Relaxed structures from a DFT study of interstitial H in amorphous In-Zn oxide (In:Zn = 1:1)

They can include metastable forms and reference structures, such as a clean host or a free molecule. Learned potentials proposed many of the starting structures, and made any amorphous part.

A periodic cell (HIn36O90Zn36, charge +1), relaxed in HSE06:
163
Lattice="12.7732 0 0 0 12.7732 0 0 0 12.7732" pbc="T T T"
O 5.088 8.804 0.244
O 11.03 9.749 0.169
O 1.966 0.288 0.337
O 8.903 5.209 0.267
O 7.167 0.921 0.406
O 4.233 3.074 0.431
Zn 3.52 11.888 0.392
O 0.979 7.825 0.51
Zn 1.878 9.506 0.543
Zn 6.615 11.831 0.463
Zn 9.71 6.928 0.555
In 0.135 11.944 0.619
Zn 0.044 2.431 1.082
O 11.828 4.055 1.14
O 3.169 5.845 1.083
O 8.19 8.103 1.097
In 9.237 9.952 1.136
Zn 9.049 1.051 1.226
Zn 5.649 1.862 1.169
O 6.138 5.672 1.176
Zn 7.525 4.136 1.426
Zn 12.107 8.64 1.406
O 3.162 10.405 1.596
O 9.187 11.996 1.711
O 4.42 0.435 1.763
O 12.228 0.716 1.764
O 0.435 10.304 1.831
O 9.134 2.899 1.855
O 1.72 3.217 1.866
Zn 4.705 4.594 1.943
O 11.047 7.103 1.951
Zn 1.961 6.996 2.077
In 2.595 1.331 2.152
In 4.941 9.568 2.275
Zn 6.976 7.01 2.371
O 6.462 11.119 2.406
Zn 11.986 5.407 2.474
O 6.096 3.147 2.593
O 5.368 7.816 3.164
O 0.896 5.884 3.313
O 9.465 9.55 3.325
Zn 5.046 12.268 3.33
In 1.954 10.497 3.423
In 8.415 11.406 3.495
O 8.193 6.182 3.575
O 2.213 8.311 3.566
O 1.759 12.753 3.581
In 10.081 3.141 3.682
In 12.409 0.158 3.836
In 2.015 4.173 3.79
O 3.997 4.886 3.784
In 10.002 7.151 3.827
O 4.032 10.697 3.938
O 3.033 2.277 4.069
O 10.862 5.004 4.113
O 11.788 2.09 4.317
In 5.032 2.807 4.321
O 10.561 12.091 4.326
O 11.748 8.187 4.428
In 4.138 6.954 4.589
O 0.247 10.909 4.727
In 11.043 10.084 4.77
O 5.036 0.655 4.855
O 8.854 2.104 4.959
In 0.806 7.412 4.975
O 8.074 11.884 5.398
Zn 7.805 5.929 5.466
Zn 9.636 0.455 5.646
In 2.672 0.803 5.551
O 1.25 3.835 5.654
O 5.865 6.373 5.734
Zn 4.266 10.538 5.805
O 2.533 6.565 5.881
O 9.575 6.749 5.918
Zn 6.358 12.61 5.986
In 12.466 2.647 6.215
Zn 7.624 2.876 6.159
O 5.584 3.171 6.208
Zn 10.927 5.357 6.163
O 4.243 8.623 6.173
O 0.666 0.859 6.485
O 2.747 11.634 6.461
O 5.985 10.756 6.605
Zn 0.903 10.908 6.567
O 12.617 6.276 6.692
O 10.054 9.873 6.657
Zn 5.966 8.051 6.771
O 0.984 8.893 6.783
Zn 8.044 10.375 6.789
O 7.699 4.635 6.954
O 10.967 3.669 7.138
O 7.095 1.209 7.205
In 1.618 5.168 7.203
In 5.458 4.972 7.262
Zn 9.563 8.025 7.338
O 3.431 1.541 7.418
O 10.243 0.185 7.476
In 2.86 8.442 7.649
O 7.634 8.442 7.601
Zn 10.774 11.115 8.016
O 3.463 4.621 8.09
In 5.383 1.834 8.205
In 12.663 7.786 8.172
O 12.735 11.247 8.249
Zn 3.106 12.378 8.254
Zn 0.192 0.504 8.386
In 8.512 0.553 8.529
O 0.936 3.571 8.542
O 5.228 6.862 8.467
Zn 5.841 10.841 8.528
O 7.829 11.327 8.521
Zn 2.704 2.79 8.71
O 1.849 6.9 8.767
O 10.758 7.589 8.836
O 4.921 12.497 8.808
Zn 10.576 2.975 8.882
Zn 7.823 4.168 8.86
O 5.852 3.782 9.031
O 3.026 9.976 9.066
O 8.76 2.526 9.37
In 6.971 7.591 9.482
O 1.754 0.034 9.612
O 11.845 1.606 9.604
In 3.682 6.04 9.636
O 8.277 5.806 9.781
O 10.361 10.743 9.934
O 6.023 9.567 9.976
In 1.167 10.797 10.009
Zn 10.206 6.075 10.057
O 0.254 8.765 10.194
O 6.202 1.51 10.32
O 3.534 2.04 10.392
In 0.134 3.7 10.423
In 8.264 10.696 10.422
O 8.821 0.018 10.582
O 10.919 4.278 10.566
O 8.484 8.575 10.643
Zn 4.85 0.22 10.667
In 10.877 0.238 10.86
In 11.086 9.111 10.928
H 9.141 7.941 11.035
In 4.207 9.671 11.029
In 5.157 3.245 11.135
O 3.384 7.638 11.094
Zn 1.981 1.102 11.262
O 4.073 4.999 11.339
O 1.228 5.283 11.306
In 1.321 7.305 11.275
In 7.97 1.806 11.364
O 6.373 6.949 11.406
O 12.471 11.871 11.423
Zn 7.55 5.434 11.64
O 10.498 7.252 11.581
O 2.334 10.433 11.713
O 0.97 2.641 11.991
O 4.98 11.619 11.953
O 7.054 3.577 12.064
O 10.006 1.717 12.249
Zn 6.986 8.619 12.384
O 7.772 10.493 12.424
In 10.272 3.75 12.678
In 2.434 4.158 12.717
In 4.7 6.7 12.656

A periodic cell (HIn36O90Zn36, charge -1), relaxed in r2SCAN:
163
Lattice="12.7732 0 0 0 12.7732 0 0 0 12.7732" pbc="T T T"
O 10.905 9.522 0.057
O 5.139 8.85 0.218
O 2.031 0.323 0.328
O 7.308 0.946 0.441
Zn 9.786 6.894 0.396
Zn 1.846 9.448 0.417
Zn 3.551 11.881 0.384
O 8.809 5.221 0.546
Zn 6.586 11.926 0.461
O 0.879 7.818 0.597
In 0.189 12.027 0.634
O 3.989 3.04 0.84
O 11.845 4.173 0.888
Zn 5.838 2.127 1.055
Zn 12.681 2.439 1.053
O 3.058 5.87 1.105
O 8.228 8.028 1.068
In 9.197 9.926 1.098
Zn 9.226 0.992 1.198
O 5.972 5.824 1.155
Zn 12.034 8.694 1.444
O 3.138 10.341 1.524
O 4.598 0.465 1.641
O 9.327 11.937 1.725
O 12.206 0.736 1.821
O 0.405 10.312 1.783
O 9.296 2.844 1.949
O 1.509 3.255 1.901
Zn 4.679 4.632 1.941
O 11.017 7.083 1.906
In 2.777 1.512 2.002
Zn 1.919 7.028 2.118
Zn 7.908 4.329 2.188
In 4.983 9.606 2.225
Zn 6.959 7.068 2.312
Zn 11.971 5.373 2.379
O 6.522 11.146 2.404
O 6.252 3.289 2.663
O 5.471 7.911 3.235
O 0.829 5.901 3.323
O 9.44 9.472 3.336
Zn 5.097 12.341 3.255
In 1.982 10.523 3.353
O 1.861 0.007 3.493
O 8.115 5.942 3.454
In 8.45 11.398 3.479
O 2.257 8.315 3.589
In 9.952 7.137 3.732
In 10.211 3.039 3.804
In 1.986 4.184 3.765
O 3.986 4.944 3.782
In 12.5 0.163 3.88
O 4.076 10.753 3.866
O 3.091 2.322 4.003
O 10.853 5.006 4.042
In 5.071 2.885 4.319
O 10.598 12.095 4.347
O 11.944 2.103 4.393
O 11.736 8.181 4.351
In 4.135 7.002 4.566
O 0.282 10.905 4.678
O 5.056 0.682 4.822
In 11.051 10.071 4.762
O 8.854 2.039 4.981
In 0.779 7.418 4.974
In 2.737 0.762 5.449
Zn 7.736 5.861 5.417
O 8.096 11.827 5.402
Zn 9.641 0.404 5.686
O 1.322 3.838 5.667
Zn 4.291 10.517 5.728
O 5.844 6.365 5.753
O 9.495 6.74 5.794
O 2.534 6.588 5.896
Zn 6.362 12.561 5.917
Zn 10.901 5.346 6.082
O 4.259 8.625 6.141
Zn 7.643 2.858 6.191
In 12.586 2.628 6.346
O 5.533 3.199 6.252
O 0.689 0.75 6.436
O 2.772 11.586 6.398
Zn 0.91 10.918 6.533
O 5.984 10.735 6.577
O 12.544 6.289 6.665
O 0.95 8.902 6.723
O 10.051 9.818 6.65
Zn 8.035 10.327 6.789
O 7.704 4.621 6.913
Zn 5.926 8.016 6.861
O 10.929 3.639 7.015
O 7.088 1.157 7.12
In 1.591 5.197 7.211
In 5.376 5.017 7.334
Zn 9.501 7.954 7.285
O 3.405 1.487 7.36
O 10.235 0.136 7.494
In 2.842 8.412 7.601
O 7.616 8.425 7.611
Zn 10.735 11.069 8.025
In 5.37 1.787 8.101
O 3.391 4.61 8.216
In 12.608 7.841 8.158
O 12.705 11.183 8.207
Zn 3.074 12.26 8.234
Zn 0.156 0.427 8.358
O 0.87 3.445 8.4
In 8.466 0.523 8.535
O 5.126 6.877 8.541
Zn 5.818 10.788 8.501
O 7.796 11.299 8.507
Zn 2.669 2.733 8.632
O 1.746 6.899 8.662
Zn 10.546 2.969 8.792
Zn 7.862 4.204 8.844
O 10.672 7.604 8.81
O 4.897 12.455 8.762
O 5.883 3.757 8.973
O 2.969 9.976 9.014
O 8.728 2.505 9.191
O 11.823 1.557 9.546
In 7.05 7.544 9.566
O 1.726 12.752 9.566
O 8.321 5.843 9.655
In 3.413 6.105 9.775
O 10.348 10.816 9.947
Zn 10.171 6.012 10.039
O 5.992 9.533 9.958
In 1.062 10.726 10.036
O 6.232 1.486 10.225
O 0.081 8.746 10.194
O 3.493 2.004 10.336
O 10.974 4.251 10.345
In 0.119 3.542 10.352
In 8.19 10.695 10.447
O 8.746 0.062 10.612
Zn 4.904 0.189 10.623
O 8.577 8.62 10.717
In 10.715 8.905 10.773
In 10.854 0.155 10.853
In 5.081 3.268 10.897
In 4.153 9.643 10.987
O 1.265 5.23 11.117
Zn 1.961 1.022 11.22
O 3.217 7.688 11.175
In 7.956 1.903 11.382
H 8.825 3.559 11.386
O 3.993 4.949 11.413
O 6.351 6.868 11.445
O 12.534 11.893 11.437
In 0.503 7.079 11.471
O 11.076 6.92 11.592
O 2.331 10.512 11.699
O 4.992 11.616 11.916
O 0.984 2.59 11.974
O 6.593 3.428 12.277
Zn 7.143 5.313 12.304
Zn 7.045 8.57 12.323
O 10.286 1.551 12.37
O 7.693 10.517 12.472
In 10.152 3.712 12.631
In 4.537 6.804 12.636
In 2.344 4.169 12.755

A periodic cell (HIn36O90Zn36, charge -1), relaxed in r2SCAN:
163
Lattice="12.7732 0 0 0 12.7732 0 0 0 12.7732" pbc="T T T"
O 10.945 9.57 0.074
O 5.111 8.825 0.245
O 1.983 0.316 0.326
In 10.185 3.626 0.28
Zn 9.864 6.908 0.336
O 7.12 0.907 0.406
Zn 6.513 11.842 0.435
Zn 3.486 11.861 0.361
O 4.205 3.055 0.489
O 8.888 5.24 0.45
Zn 1.869 9.407 0.453
O 0.913 7.774 0.593
In 0.174 11.924 0.597
O 8.266 8.024 1.046
Zn 0.047 2.396 1.069
O 3.132 5.821 1.102
In 9.21 9.934 1.095
Zn 5.714 1.954 1.183
O 6.099 5.721 1.155
Zn 8.948 0.991 1.264
Zn 12.053 8.638 1.428
O 3.117 10.352 1.55
O 4.482 0.427 1.723
O 9.244 11.955 1.722
O 12.227 0.671 1.754
O 1.696 3.243 1.821
O 11.605 3.706 1.81
O 0.396 10.265 1.813
Zn 4.69 4.615 1.917
O 11.034 7.04 1.905
O 8.99 2.842 1.955
Zn 7.655 4.427 1.99
In 2.665 1.374 2.096
Zn 1.979 7 2.102
Zn 6.963 7.091 2.287
In 4.939 9.579 2.255
O 6.465 11.133 2.406
O 6.1 3.228 2.643
Zn 11.986 5.422 2.562
O 5.436 7.864 3.22
O 0.898 5.906 3.335
O 9.41 9.467 3.323
Zn 5.069 12.297 3.32
O 8.077 5.949 3.449
In 1.957 10.483 3.388
In 8.412 11.379 3.492
O 1.815 12.738 3.534
O 2.263 8.289 3.598
In 10.258 3.095 3.655
In 9.91 7.116 3.735
In 12.435 0.103 3.811
In 1.999 4.167 3.759
O 3.983 4.924 3.786
O 4.041 10.716 3.908
O 3.041 2.292 4.035
O 10.791 5.071 4.133
O 11.72 8.161 4.335
O 10.547 12.059 4.313
O 11.9 2.016 4.355
In 5.025 2.876 4.366
In 4.117 6.982 4.599
O 0.25 10.889 4.693
In 11.027 10.048 4.75
O 5.016 0.677 4.856
O 8.851 2.096 4.872
In 0.763 7.409 4.995
Zn 7.727 5.862 5.429
O 8.062 11.899 5.39
In 2.704 0.767 5.512
Zn 9.64 0.486 5.613
O 1.267 3.857 5.64
O 5.835 6.357 5.774
O 9.453 6.776 5.817
Zn 4.27 10.525 5.776
O 2.509 6.593 5.948
Zn 6.354 12.63 5.969
Zn 10.848 5.331 6.131
Zn 7.715 2.917 6.151
O 4.241 8.625 6.172
In 12.556 2.594 6.272
O 5.596 3.216 6.255
O 2.748 11.589 6.438
O 0.709 0.759 6.491
O 10.01 9.881 6.624
O 5.97 10.783 6.586
Zn 0.869 10.947 6.552
O 12.518 6.275 6.659
O 0.895 8.909 6.741
O 10.794 3.496 6.762
Zn 8.011 10.391 6.771
Zn 5.907 8.012 6.878
O 7.736 4.649 6.997
O 7.126 1.233 7.157
In 1.539 5.153 7.248
Zn 9.48 8.032 7.251
O 10.238 0.179 7.432
O 3.436 1.526 7.392
In 5.399 5.004 7.365
In 2.781 8.411 7.598
O 7.589 8.454 7.627
Zn 10.732 11.11 8.009
In 5.395 1.822 8.168
O 3.394 4.628 8.191
In 12.563 7.788 8.164
O 12.691 11.259 8.219
Zn 3.062 12.333 8.243
Zn 0.141 0.516 8.411
O 0.897 3.385 8.425
In 8.518 0.567 8.522
Zn 5.811 10.826 8.515
O 7.792 11.342 8.486
Zn 10.525 3.063 8.617
O 5.174 6.878 8.56
Zn 2.69 2.748 8.709
O 1.717 6.886 8.704
O 10.616 7.752 8.796
O 4.881 12.476 8.785
Zn 7.828 4.202 8.932
O 5.866 3.766 9.036
O 2.952 9.954 9.04
O 11.291 4.704 9.343
O 8.796 2.551 9.359
O 1.722 0.017 9.593
O 11.741 1.626 9.572
In 7.058 7.605 9.561
In 3.466 6.113 9.737
O 8.287 5.801 9.914
O 10.354 10.84 9.933
Zn 10.205 6.096 9.986
O 5.978 9.564 9.967
In 1.052 10.761 10.015
O 0.104 8.79 10.159
O 6.186 1.475 10.28
In 12.746 3.657 10.346
O 3.495 2.034 10.416
In 8.195 10.685 10.411
O 8.726 0.018 10.575
Zn 4.796 0.226 10.648
O 8.598 8.632 10.713
In 10.751 8.943 10.772
In 10.807 0.214 10.863
In 4.115 9.627 10.981
In 5.154 3.25 11.094
Zn 1.905 1.088 11.238
O 1.279 5.218 11.156
O 3.171 7.662 11.199
In 7.96 1.827 11.363
O 4.071 5 11.365
O 6.354 6.963 11.44
In 0.697 7.155 11.379
O 12.498 11.966 11.409
O 11.151 6.966 11.551
H 11.277 4.065 11.727
O 2.273 10.498 11.723
Zn 7.488 5.445 11.857
O 4.929 11.601 11.909
O 0.897 2.637 11.98
O 7.025 3.578 11.979
O 9.93 1.609 12.346
Zn 7.041 8.607 12.347
O 7.701 10.517 12.457
In 4.618 6.749 12.641
In 2.431 4.139 12.655

A periodic cell (HIn36O90Zn36, charge -1), relaxed in HSE06:
163
Lattice="12.7732 0 0 0 12.7732 0 0 0 12.7732" pbc="T T T"
O 10.902 9.507 0.068
O 1.998 0.327 0.322
In 10.182 3.624 0.298
O 5.132 8.82 0.289
O 7.099 0.914 0.392
O 4.246 3.098 0.427
Zn 9.826 6.931 0.382
Zn 1.865 9.4 0.433
Zn 6.522 11.836 0.439
Zn 3.489 11.857 0.384
O 8.895 5.233 0.453
O 0.895 7.778 0.591
In 0.212 11.949 0.582
Zn 0.073 2.429 1.059
O 3.149 5.84 1.075
O 8.249 8.055 1.061
In 9.202 9.949 1.086
Zn 5.684 1.953 1.178
O 6.106 5.73 1.163
Zn 8.915 1.001 1.255
Zn 12.043 8.652 1.44
O 3.105 10.34 1.551
O 4.443 0.452 1.744
O 12.278 0.683 1.745
O 9.195 11.956 1.728
O 1.74 3.236 1.827
O 11.604 3.693 1.82
O 0.384 10.29 1.788
Zn 4.696 4.619 1.902
O 11.03 7.039 1.925
O 8.992 2.848 1.969
Zn 7.649 4.437 1.994
In 2.618 1.344 2.141
Zn 1.973 6.985 2.094
Zn 6.946 7.104 2.301
In 4.919 9.568 2.268
O 6.441 11.122 2.411
O 6.085 3.217 2.646
Zn 11.976 5.412 2.574
O 5.409 7.867 3.248
O 0.898 5.886 3.322
O 9.411 9.476 3.316
Zn 5.038 12.284 3.317
In 1.932 10.471 3.375
O 8.083 5.975 3.456
In 8.391 11.352 3.488
O 2.202 8.307 3.572
O 1.793 12.722 3.552
In 10.257 3.083 3.661
In 12.418 0.085 3.785
In 2.01 4.17 3.767
O 3.982 4.907 3.771
In 9.919 7.099 3.754
O 4.011 10.701 3.905
O 3.02 2.277 4.065
O 10.781 5.051 4.14
O 10.545 12.043 4.292
O 11.874 1.978 4.363
In 5.006 2.854 4.353
O 11.708 8.157 4.353
In 4.13 6.95 4.615
In 11.015 10.044 4.747
O 0.232 10.885 4.688
O 5.007 0.664 4.852
O 8.865 2.103 4.883
In 0.76 7.408 4.979
Zn 7.734 5.87 5.441
O 8.055 11.888 5.37
In 2.71 0.76 5.543
Zn 9.64 0.471 5.594
O 1.254 3.864 5.632
O 5.832 6.348 5.78
O 9.467 6.769 5.825
Zn 4.266 10.505 5.768
O 2.492 6.564 5.866
Zn 6.354 12.626 5.964
Zn 7.691 2.898 6.145
Zn 10.872 5.327 6.135
In 12.563 2.588 6.245
O 5.602 3.209 6.22
O 4.218 8.608 6.209
O 2.745 11.586 6.447
O 0.731 0.788 6.524
Zn 0.862 10.95 6.547
O 10.015 9.887 6.617
O 5.961 10.781 6.58
O 12.542 6.277 6.666
O 0.882 8.907 6.743
O 10.842 3.499 6.786
Zn 8.006 10.39 6.773
Zn 5.895 7.985 6.905
O 7.727 4.636 6.989
O 7.113 1.219 7.167
In 1.569 5.165 7.224
Zn 9.485 8.044 7.25
O 10.225 0.178 7.423
O 3.456 1.526 7.402
In 5.421 4.978 7.353
In 2.754 8.485 7.611
O 7.591 8.459 7.624
Zn 10.738 11.121 8.006
In 5.399 1.796 8.185
O 3.419 4.668 8.165
In 12.587 7.771 8.171
O 12.7 11.255 8.231
Zn 3.06 12.303 8.27
Zn 0.17 0.513 8.434
In 8.524 0.57 8.513
O 0.934 3.435 8.452
Zn 5.828 10.837 8.511
O 7.798 11.352 8.488
Zn 10.552 3.046 8.634
O 5.245 6.844 8.563
Zn 2.724 2.784 8.692
O 1.769 6.912 8.656
O 10.642 7.74 8.786
O 4.879 12.471 8.799
Zn 7.824 4.189 8.925
O 5.861 3.735 9.013
O 2.929 9.999 9.045
O 8.803 2.54 9.342
O 11.289 4.681 9.399
O 1.723 0.003 9.626
O 11.761 1.619 9.591
In 7.065 7.613 9.566
In 3.503 6.165 9.709
O 8.279 5.803 9.889
O 10.349 10.832 9.925
Zn 10.188 6.089 9.96
O 5.978 9.573 9.965
In 1.032 10.755 10.035
O 0.092 8.752 10.184
O 6.194 1.474 10.28
In 0.007 3.669 10.35
O 3.522 2.042 10.399
In 8.209 10.694 10.399
O 8.748 0.026 10.56
Zn 4.813 0.229 10.656
O 8.599 8.648 10.686
In 10.729 8.945 10.752
In 10.808 0.234 10.87
In 4.127 9.653 10.976
In 5.161 3.27 11.076
Zn 1.947 1.118 11.236
O 1.242 5.251 11.203
O 3.317 7.696 11.159
In 7.958 1.823 11.348
O 4.057 5.012 11.319
O 12.45 11.931 11.427
O 6.391 6.974 11.451
In 0.489 7.097 11.452
O 11.087 6.962 11.557
O 2.27 10.495 11.715
H 11.318 4.049 11.784
Zn 7.516 5.446 11.839
O 7.042 3.586 11.919
O 4.922 11.604 11.922
O 0.938 2.667 11.974
O 9.909 1.62 12.344
Zn 7.034 8.629 12.352
O 7.718 10.533 12.435
In 2.461 4.163 12.644
In 4.644 6.757 12.616

A periodic cell (HIn36O90Zn36, charge -1), relaxed in r2SCAN:
163
Lattice="12.7732 0 0 0 12.7732 0 0 0 12.7732" pbc="T T T"
O 9.053 5.247 0.144
O 10.912 9.475 0.052
O 5.138 8.801 0.189
O 1.991 0.303 0.349
Zn 3.498 11.841 0.347
Zn 9.945 6.944 0.374
Zn 1.84 9.441 0.439
O 7.196 0.963 0.549
Zn 6.587 11.88 0.456
O 4.339 3.071 0.555
O 0.934 7.784 0.591
In 0.154 12.011 0.647
O 12.021 4.202 0.954
O 8.278 7.985 1.005
Zn 0.04 2.472 1.138
O 3.142 5.817 1.077
In 9.215 9.897 1.109
Zn 9.288 0.966 1.166
O 6.151 5.622 1.161
Zn 7.7 4.168 1.313
Zn 12.076 8.65 1.424
Zn 5.713 1.882 1.47
O 3.108 10.34 1.537
O 9.418 2.803 1.644
O 4.457 0.337 1.729
O 9.314 11.943 1.672
O 12.184 0.772 1.782
O 0.377 10.298 1.782
O 1.753 3.208 1.853
Zn 4.682 4.619 1.924
O 11.052 7.089 1.963
Zn 1.956 6.96 2.102
In 2.673 1.336 2.155
In 4.937 9.582 2.208
Zn 6.96 7.056 2.258
O 6.495 11.121 2.409
Zn 11.953 5.36 2.48
O 5.29 7.775 3.03
O 7.792 4.125 3.288
O 0.872 5.844 3.327
O 9.485 9.559 3.303
Zn 5.072 12.243 3.347
In 1.925 10.484 3.374
H 7.882 5.1 3.488
In 8.454 11.447 3.466
O 1.751 12.746 3.533
O 2.189 8.294 3.568
In 9.799 3.201 3.679
O 4.024 4.939 3.72
In 2.067 4.161 3.802
O 8.028 6.647 3.768
In 9.988 7.216 3.824
In 12.405 0.239 3.893
O 4.02 10.665 3.89
O 3.079 2.279 4.072
In 5.217 2.698 4.125
O 10.762 5.045 4.068
O 11.644 2.156 4.295
O 10.542 12.117 4.349
O 11.749 8.202 4.431
In 4.13 6.971 4.554
O 0.239 10.926 4.697
In 11.046 10.104 4.762
O 4.945 0.528 4.937
O 8.747 1.99 4.983
In 0.793 7.374 4.975
O 8.048 11.822 5.399
In 2.708 0.805 5.545
O 1.23 3.806 5.641
Zn 7.753 6.082 5.63
Zn 9.603 0.44 5.692
O 5.795 6.387 5.794
Zn 4.241 10.541 5.764
O 2.533 6.503 5.864
O 9.592 6.737 5.96
Zn 6.343 12.549 6.004
Zn 7.505 2.892 6.082
O 5.473 3.153 6.143
Zn 10.897 5.325 6.13
O 4.194 8.626 6.125
In 12.409 2.648 6.18
O 0.605 0.816 6.365
O 2.729 11.608 6.45
Zn 0.893 10.891 6.533
O 5.947 10.685 6.617
O 12.572 6.252 6.678
O 0.967 8.885 6.739
O 10.041 9.857 6.655
Zn 8.013 10.323 6.767
Zn 5.866 8.054 6.862
O 7.631 4.624 6.956
O 10.896 3.654 7.125
O 7.044 1.191 7.187
In 1.589 5.134 7.205
In 5.363 4.951 7.291
Zn 9.556 8.024 7.346
O 10.198 0.181 7.51
O 3.361 1.493 7.466
In 2.846 8.411 7.641
O 7.613 8.391 7.574
Zn 10.751 11.114 7.998
In 5.33 1.825 8.173
O 3.404 4.587 8.186
In 12.633 7.798 8.153
O 12.713 11.247 8.198
Zn 0.21 0.495 8.309
Zn 3.095 12.261 8.274
O 0.889 3.457 8.455
O 5.145 6.877 8.54
Zn 5.806 10.813 8.538
O 7.796 11.282 8.486
In 8.427 0.527 8.551
O 1.776 6.874 8.68
Zn 2.681 2.754 8.761
Zn 7.822 4.133 8.839
O 10.709 7.57 8.848
O 4.912 12.486 8.821
Zn 10.539 2.901 8.851
O 5.851 3.742 9.039
O 3.009 9.984 9.04
O 8.728 2.493 9.389
O 11.844 1.542 9.545
In 7.045 7.589 9.505
O 1.729 0.003 9.59
In 3.487 6.059 9.745
O 8.335 5.769 9.768
O 10.378 10.784 9.914
O 6.008 9.534 9.973
In 1.069 10.759 10.027
Zn 10.244 6.011 10.102
O 0.152 8.784 10.142
O 6.202 1.49 10.386
In 0.136 3.574 10.369
In 8.207 10.631 10.415
O 3.523 2.029 10.452
O 10.924 4.176 10.495
O 8.724 12.726 10.6
Zn 4.812 0.221 10.686
O 8.628 8.576 10.661
In 10.848 0.102 10.755
In 10.792 8.887 10.764
In 4.154 9.602 11.009
O 1.352 5.201 11.099
In 5.207 3.224 11.183
O 3.185 7.627 11.19
Zn 1.955 1.033 11.251
In 7.989 1.76 11.436
O 4.109 4.963 11.387
O 6.383 6.914 11.396
In 0.774 7.146 11.388
O 12.506 11.888 11.448
Zn 7.595 5.441 11.621
O 11.261 6.931 11.552
O 2.326 10.494 11.705
O 4.985 11.593 11.934
O 0.981 2.596 11.991
O 10.091 1.625 12.133
O 7.134 3.587 12.115
Zn 7.073 8.571 12.317
O 7.717 10.494 12.462
In 10.388 3.687 12.617
In 4.658 6.719 12.638
In 2.446 4.117 12.695

A periodic cell (HIn36O90Zn36, charge -1), relaxed in HSE06:
163
Lattice="12.7732 0 0 0 12.7732 0 0 0 12.7732" pbc="T T T"
O 10.874 9.423 0.044
O 9.075 5.252 0.137
O 5.123 8.792 0.219
O 1.999 0.333 0.347
Zn 9.942 6.966 0.38
Zn 3.496 11.858 0.377
O 7.172 0.962 0.523
O 4.365 3.1 0.507
Zn 1.833 9.46 0.458
Zn 6.589 11.866 0.468
O 0.933 7.8 0.58
In 0.191 12.036 0.63
O 11.999 4.181 0.947
O 8.265 8.006 1.008
Zn 0.082 2.49 1.125
O 3.163 5.838 1.053
In 9.208 9.902 1.101
Zn 9.216 0.964 1.156
O 6.163 5.645 1.156
Zn 7.716 4.197 1.31
Zn 12.072 8.653 1.413
Zn 5.69 1.88 1.47
O 9.41 2.794 1.648
O 3.102 10.353 1.553
O 9.241 11.936 1.679
O 4.419 0.354 1.755
O 12.211 0.78 1.757
O 0.36 10.326 1.761
O 1.789 3.217 1.864
Zn 4.7 4.624 1.899
O 11.05 7.089 1.974
Zn 1.949 6.953 2.088
In 2.644 1.334 2.199
In 4.903 9.564 2.231
Zn 6.958 7.073 2.276
O 6.455 11.099 2.415
Zn 11.948 5.35 2.467
O 5.286 7.786 3.079
O 7.821 4.15 3.28
O 0.87 5.827 3.294
O 9.483 9.559 3.29
In 1.893 10.486 3.372
Zn 5.026 12.224 3.354
H 7.909 5.117 3.486
O 2.111 8.328 3.527
In 8.419 11.401 3.466
O 1.714 12.736 3.533
In 9.787 3.19 3.671
O 4.045 4.909 3.696
In 12.369 0.212 3.838
In 2.085 4.186 3.834
O 8.044 6.658 3.777
In 10.003 7.183 3.836
O 3.983 10.64 3.905
O 3.048 2.268 4.111
In 5.188 2.673 4.118
O 10.766 5.017 4.065
O 11.62 2.106 4.29
O 10.525 12.091 4.323
O 11.731 8.191 4.46
In 4.164 6.911 4.573
O 0.209 10.926 4.694
In 11.027 10.092 4.758
In 0.792 7.372 4.943
O 4.919 0.5 4.95
O 8.75 1.991 4.978
O 8.022 11.798 5.384
In 2.71 0.802 5.583
O 1.199 3.8 5.639
Zn 7.766 6.074 5.638
Zn 9.586 0.418 5.66
O 2.498 6.388 5.698
O 5.801 6.373 5.812
Zn 4.226 10.5 5.769
O 9.608 6.713 5.969
Zn 6.324 12.528 6.016
In 12.402 2.618 6.141
Zn 7.495 2.87 6.076
O 5.482 3.143 6.116
Zn 10.928 5.311 6.134
O 4.143 8.577 6.188
O 0.635 0.834 6.415
Zn 0.871 10.918 6.527
O 2.724 11.601 6.471
O 10.041 9.858 6.65
O 5.925 10.662 6.633
O 12.601 6.255 6.677
O 0.958 8.891 6.736
Zn 7.999 10.31 6.777
Zn 5.837 8.017 6.913
O 7.632 4.604 6.953
O 10.941 3.636 7.126
O 7.034 1.17 7.197
In 1.61 5.138 7.175
In 5.394 4.917 7.285
Zn 9.562 8.022 7.337
O 10.179 0.17 7.486
O 3.383 1.5 7.485
O 7.614 8.382 7.575
In 2.801 8.543 7.7
Zn 10.756 11.119 7.996
In 12.651 7.781 8.141
In 5.341 1.802 8.197
O 3.427 4.626 8.151
O 12.72 11.252 8.216
Zn 0.229 0.502 8.341
Zn 3.095 12.261 8.301
In 8.438 0.524 8.538
O 0.928 3.519 8.508
O 7.797 11.282 8.496
O 5.233 6.829 8.561
O 1.833 6.907 8.623
Zn 5.816 10.813 8.556
Zn 2.71 2.793 8.755
Zn 7.828 4.13 8.839
O 10.736 7.566 8.834
O 4.918 12.484 8.836
Zn 10.566 2.89 8.858
O 5.854 3.715 9.026
O 2.999 10.058 9.082
O 8.741 2.484 9.37
In 7.07 7.593 9.517
O 1.73 0.006 9.623
O 11.844 1.53 9.561
In 3.532 6.096 9.706
O 8.347 5.767 9.769
O 10.385 10.78 9.916
O 5.987 9.523 9.986
Zn 10.253 6.006 10.1
O 0.166 8.777 10.131
In 1.05 10.78 10.057
O 6.208 1.497 10.388
O 3.551 2.043 10.442
In 0.156 3.637 10.392
In 8.236 10.637 10.41
O 10.941 4.171 10.506
O 8.643 8.59 10.634
O 8.738 12.732 10.58
Zn 4.835 0.221 10.697
In 10.797 8.884 10.743
In 10.844 0.116 10.762
In 4.156 9.62 11.043
O 1.347 5.245 11.136
In 5.218 3.239 11.174
O 3.235 7.645 11.153
Zn 1.988 1.078 11.251
O 4.114 4.979 11.344
In 7.986 1.762 11.415
O 6.407 6.932 11.405
In 0.744 7.16 11.401
O 11.266 6.943 11.538
O 12.466 11.868 11.465
Zn 7.609 5.449 11.622
O 2.314 10.493 11.714
O 1.019 2.642 11.981
O 4.97 11.596 11.952
O 10.062 1.628 12.13
O 7.148 3.591 12.09
Zn 7.057 8.591 12.325
O 7.725 10.499 12.441
In 10.373 3.671 12.626
In 4.67 6.721 12.607
In 2.48 4.137 12.691
